Relaxed structures from a DFT study of the fcc Rh(111) / 7.1 Cl atoms per nm² / fcc Rh(111) junction

They can include metastable forms and reference structures, such as a clean host or a free molecule. Learned potentials proposed many of the starting structures, and made any amorphous part.

One of the parted halves (ClRh45), relaxed in r2SCAN with the first 18 atoms held:
46
Lattice="8.0623 0 0 -4.0312 6.9822 0 0 0 36" pbc="T T F"
Rh 0 1.552 6.5
Rh 2.687 1.552 6.5
Rh 5.375 1.552 6.5
Rh -1.344 3.879 6.5
Rh 1.344 3.879 6.5
Rh 4.031 3.879 6.5
Rh -2.687 6.206 6.5
Rh 0 6.206 6.5
Rh 2.687 6.206 6.5
Rh 1.344 0.776 8.694
Rh 4.031 0.776 8.694
Rh 6.719 0.776 8.694
Rh 0 3.103 8.694
Rh 2.687 3.103 8.694
Rh 5.375 3.103 8.694
Rh -1.344 5.431 8.694
Rh 1.344 5.431 8.694
Rh 4.031 5.431 8.694
Rh 5.375 0.001 10.85
Rh 2.693 0.001 10.881
Rh 8.056 0.001 10.881
Rh 1.344 2.327 10.874
Rh 4.034 2.322 10.881
Rh 6.716 2.322 10.881
Rh -2.687 4.655 10.874
Rh 0.004 4.659 10.881
Rh 2.684 4.659 10.881
Rh 0 1.554 13.064
Rh 2.687 1.554 13.064
Rh 5.375 1.568 13.093
Rh -1.347 3.883 13.059
Rh 1.344 3.88 13.062
Rh 4.034 3.883 13.059
Rh -2.688 6.205 13.057
Rh -0.013 6.201 13.091
Rh 2.7 6.201 13.091
Rh 1.344 0.806 15.21
Rh 4.032 0.779 15.216
Rh 6.718 0.779 15.216
Rh 0.023 3.093 15.208
Rh 2.664 3.093 15.208
Rh 1.344 5.436 15.215
Rh 5.375 3.061 15.252
Rh -1.301 5.457 15.254
Rh 3.989 5.457 15.254
Cl -2.687 4.66 17.087

One of the parted halves (Cl3Rh49), relaxed in r2SCAN with the first 18 atoms held:
52
Lattice="8.0623 0 0 -4.0312 6.9822 0 0 0 36" pbc="T T F"
Rh 1.344 0.776 26.49
Rh 4.032 0.776 26.49
Rh 6.719 0.776 26.49
Rh 0.001 3.103 26.49
Rh 2.688 3.103 26.49
Rh 5.375 3.103 26.49
Rh -1.343 5.431 26.49
Rh 1.344 5.431 26.49
Rh 4.032 5.431 26.49
Rh 0.001 1.552 28.685
Rh 2.688 1.552 28.685
Rh 5.375 1.552 28.685
Rh -1.343 3.879 28.685
Rh 1.344 3.879 28.685
Rh 4.032 3.879 28.685
Rh -2.687 6.207 28.685
Rh 0.001 6.207 28.685
Rh 2.688 6.207 28.685
Cl 1.017 5.729 15.922
Cl 1.359 0.606 16.02
Cl -1.384 2.968 16.903
Rh -0.035 4.729 17.798
Rh 2.564 0.045 17.924
Rh 0.111 1.384 17.866
Rh 1.329 6.965 17.871
Rh 4.018 0.809 19.903
Rh 6.695 0.782 19.904
Rh 0.001 3.108 19.895
Rh 5.363 3.109 19.935
Rh -1.378 5.417 19.909
Rh 1.371 5.41 19.922
Rh 4.026 5.427 19.946
Rh 1.343 0.772 20.026
Rh 2.698 3.112 19.953
Rh 0.005 1.557 22.137
Rh 2.694 1.561 22.132
Rh 5.385 1.554 22.109
Rh -1.334 3.876 22.102
Rh 1.343 3.886 22.099
Rh 4.04 3.879 22.096
Rh -2.687 6.204 22.13
Rh -0.003 6.214 22.119
Rh 2.688 6.212 22.108
Rh 2.686 0.003 24.306
Rh 5.379 0.003 24.296
Rh 8.06 0.002 24.333
Rh -1.345 2.33 24.337
Rh 1.342 2.327 24.338
Rh 4.041 2.335 24.313
Rh 0.002 4.649 24.294
Rh 5.375 4.647 24.308
Rh 2.69 4.651 24.298

One of the parted halves (Cl2Rh45), relaxed in r2SCAN with the first 18 atoms held:
47
Lattice="8.0623 0 0 -4.0312 6.9822 0 0 0 36" pbc="T T F"
Rh 0 1.552 6.5
Rh 2.687 1.552 6.5
Rh 5.375 1.552 6.5
Rh -1.344 3.879 6.5
Rh 1.344 3.879 6.5
Rh 4.031 3.879 6.5
Rh -2.687 6.206 6.5
Rh 0 6.206 6.5
Rh 2.687 6.206 6.5
Rh 1.344 0.776 8.694
Rh 4.031 0.776 8.694
Rh 6.719 0.776 8.694
Rh 0 3.103 8.694
Rh 2.687 3.103 8.694
Rh 5.375 3.103 8.694
Rh -1.344 5.431 8.694
Rh 1.344 5.431 8.694
Rh 4.031 5.431 8.694
Rh -1.344 2.328 10.849
Rh 2.687 4.655 10.848
Rh 2.687 0 10.868
Rh 1.341 2.332 10.881
Rh 4.033 2.332 10.881
Rh 0.003 4.649 10.881
Rh 5.371 4.649 10.881
Rh 1.35 6.981 10.882
Rh 4.025 6.981 10.882
Rh 2.687 1.552 13.05
Rh 0.01 1.547 13.08
Rh 5.365 1.547 13.08
Rh -1.344 3.892 13.079
Rh 1.331 3.872 13.085
Rh 4.043 3.872 13.085
Rh -2.686 6.209 13.052
Rh -0.002 6.209 13.052
Rh 2.687 6.221 13.085
Rh 6.718 0.734 15.244
Rh 1.329 0.786 15.229
Rh 4.045 0.786 15.229
Rh 0.041 3.128 15.246
Rh 2.687 3.131 15.204
Rh 5.334 3.128 15.246
Rh -1.344 5.416 15.229
Rh 1.366 5.419 15.205
Rh 4.008 5.419 15.205
Cl 2.687 0.003 17.098
Cl -1.344 2.331 17.094

One of the parted halves (Cl2Rh49), relaxed in r2SCAN with the first 18 atoms held:
51
Lattice="8.0623 0 0 -4.0312 6.9822 0 0 0 36" pbc="T T F"
Rh 1.344 0.776 26.49
Rh 4.032 0.776 26.49
Rh 6.719 0.776 26.49
Rh 0.001 3.103 26.49
Rh 2.688 3.103 26.49
Rh 5.375 3.103 26.49
Rh -1.343 5.431 26.49
Rh 1.344 5.431 26.49
Rh 4.032 5.431 26.49
Rh 0.001 1.552 28.685
Rh 2.688 1.552 28.685
Rh 5.375 1.552 28.685
Rh -1.343 3.879 28.685
Rh 1.344 3.879 28.685
Rh 4.032 3.879 28.685
Rh -2.687 6.207 28.685
Rh 0.001 6.207 28.685
Rh 2.688 6.207 28.685
Cl 0.977 0.047 16.39
Cl -0.798 3.155 16.383
Rh 0.051 4.768 17.823
Rh -1.226 6.976 17.822
Rh 5.379 0.005 17.929
Rh -0.283 1.391 17.856
Rh 1.318 0.773 19.903
Rh 3.999 0.841 19.912
Rh -0.016 3.087 19.905
Rh -1.391 5.406 19.882
Rh 1.385 5.373 19.912
Rh 6.692 0.762 20.021
Rh 2.686 3.103 19.957
Rh 5.356 3.096 19.954
Rh 4.016 5.419 19.954
Rh 2.694 1.549 22.112
Rh 0.015 1.561 22.13
Rh 5.379 1.556 22.138
Rh -1.331 3.894 22.086
Rh 1.345 3.888 22.11
Rh 4.038 3.884 22.107
Rh -2.669 6.212 22.087
Rh 0.01 6.214 22.112
Rh 2.694 6.209 22.137
Rh 0.006 0.006 24.332
Rh 2.684 0.003 24.296
Rh 5.381 0.003 24.307
Rh -1.335 2.329 24.333
Rh 1.346 2.329 24.336
Rh 4.032 2.336 24.315
Rh 0.002 4.648 24.297
Rh -2.686 4.655 24.299
Rh 2.696 4.651 24.315

One of the parted halves (Cl3Rh49), relaxed in r2SCAN with the first 18 atoms held:
52
Lattice="8.0623 0 0 -4.0312 6.9822 0 0 0 36" pbc="T T F"
Rh 0 1.552 6.5
Rh 2.687 1.552 6.5
Rh 5.375 1.552 6.5
Rh -1.344 3.879 6.5
Rh 1.344 3.879 6.5
Rh 4.031 3.879 6.5
Rh -2.687 6.206 6.5
Rh 0 6.206 6.5
Rh 2.687 6.206 6.5
Rh 1.344 0.776 8.694
Rh 4.031 0.776 8.694
Rh 6.719 0.776 8.694
Rh 0 3.103 8.694
Rh 2.687 3.103 8.694
Rh 5.375 3.103 8.694
Rh -1.344 5.431 8.694
Rh 1.344 5.431 8.694
Rh 4.031 5.431 8.694
Rh -1.342 2.327 10.847
Rh 1.345 2.33 10.848
Rh 0.003 0.003 10.852
Rh 2.684 0.003 10.889
Rh 5.377 0.003 10.879
Rh 4.022 2.335 10.871
Rh -0.001 4.649 10.891
Rh 2.688 4.647 10.876
Rh 5.372 4.651 10.886
Rh -0.005 1.557 13.048
Rh 2.678 1.554 13.076
Rh 5.369 1.561 13.052
Rh -1.342 3.887 13.085
Rh 1.334 3.877 13.082
Rh 4.023 3.879 13.088
Rh -2.687 6.212 13.076
Rh 0.004 6.214 13.066
Rh 2.688 6.204 13.055
Rh 6.719 0.772 15.158
Rh 2.699 3.109 15.249
Rh 5.365 3.113 15.232
Rh 4.036 5.427 15.238
Rh 1.366 0.783 15.28
Rh 4.044 0.809 15.282
Rh 0 3.109 15.29
Rh -1.37 5.411 15.262
Rh 1.378 5.417 15.276
Rh 5.495 0.045 17.261
Rh -0.114 1.385 17.319
Rh -1.332 6.966 17.314
Rh 0.035 4.73 17.387
Cl 1.378 2.969 18.287
Cl 6.699 0.606 19.164
Cl -1.033 5.722 19.259

One of the parted halves (ClRh45), relaxed in r2SCAN with the first 18 atoms held:
46
Lattice="8.0623 0 0 -4.0312 6.9822 0 0 0 36" pbc="T T F"
Rh 1.344 0.776 26.49
Rh 4.032 0.776 26.49
Rh 6.719 0.776 26.49
Rh 0.001 3.103 26.49
Rh 2.688 3.103 26.49
Rh 5.375 3.103 26.49
Rh -1.343 5.431 26.49
Rh 1.344 5.431 26.49
Rh 4.032 5.431 26.49
Rh 0.001 1.552 28.685
Rh 2.688 1.552 28.685
Rh 5.375 1.552 28.685
Rh -1.343 3.879 28.685
Rh 1.344 3.879 28.685
Rh 4.032 3.879 28.685
Rh -2.687 6.207 28.685
Rh 0.001 6.207 28.685
Rh 2.688 6.207 28.685
Cl 0 0.004 18.099
Rh 1.387 0.803 19.931
Rh 6.677 0.803 19.931
Rh 4.032 5.388 19.932
Rh 4.032 0.782 19.97
Rh 0.001 3.134 19.975
Rh 2.689 3.106 19.968
Rh 5.375 3.106 19.968
Rh -1.319 5.421 19.976
Rh 1.321 5.421 19.976
Rh 2.675 1.546 22.093
Rh 5.389 1.546 22.093
Rh 0.001 1.551 22.128
Rh -1.343 3.882 22.12
Rh 1.344 3.882 22.121
Rh 4.032 3.895 22.092
Rh -2.69 6.211 22.126
Rh 0.001 6.208 22.122
Rh 2.691 6.211 22.126
Rh 0.001 0.001 24.311
Rh 2.692 0.005 24.303
Rh 5.372 0.005 24.303
Rh 1.351 2.329 24.303
Rh 4.032 2.328 24.335
Rh 6.713 2.329 24.304
Rh 2.691 4.65 24.304
Rh 5.373 4.65 24.303
Rh 0.001 4.655 24.31

One of the parted halves (Cl3Rh49, net moment 7.1 μB), relaxed in r2SCAN with the first 18 atoms held:
52
Lattice="8.0623 0 0 -4.0312 6.9822 0 0 0 36" pbc="T T F"
Rh 0 1.552 6.5
Rh 2.687 1.552 6.5
Rh 5.375 1.552 6.5
Rh -1.344 3.879 6.5
Rh 1.344 3.879 6.5
Rh 4.031 3.879 6.5
Rh -2.687 6.206 6.5
Rh 0 6.206 6.5
Rh 2.687 6.206 6.5
Rh 1.344 0.776 8.694
Rh 4.031 0.776 8.694
Rh 6.719 0.776 8.694
Rh 0 3.103 8.694
Rh 2.687 3.103 8.694
Rh 5.375 3.103 8.694
Rh -1.344 5.431 8.694
Rh 1.344 5.431 8.694
Rh 4.031 5.431 8.694
Rh 2.686 0.004 10.895
Rh 5.38 0.001 10.892
Rh 1.344 2.326 10.85
Rh 4.03 2.332 10.887
Rh 6.718 2.325 10.855
Rh 0.002 4.65 10.884
Rh 2.698 4.658 10.874
Rh 5.37 4.657 10.881
Rh -4.029 6.981 10.852
Rh 0.006 1.556 13.049
Rh 2.69 1.548 13.086
Rh 5.378 1.552 13.076
Rh -1.348 3.884 13.06
Rh 1.355 3.881 13.055
Rh 4.035 3.887 13.087
Rh -2.687 6.218 13.081
Rh 0.003 6.202 13.069
Rh 2.694 6.213 13.073
Rh -0.008 3.113 15.166
Rh 2.698 3.107 15.233
Rh 5.366 3.099 15.24
Rh 4.028 5.417 15.246
Rh 1.34 0.776 15.297
Rh 4.019 0.808 15.271
Rh 6.708 0.752 15.272
Rh -1.381 5.413 15.279
Rh 1.37 5.406 15.282
Rh 5.347 0.003 17.321
Rh -0.119 1.724 17.315
Rh -0.012 4.553 17.279
Rh -1.301 6.92 17.395
Cl -3.507 6.644 18.309
Cl -0.157 3.19 19.164
Cl 4.129 0.29 19.292
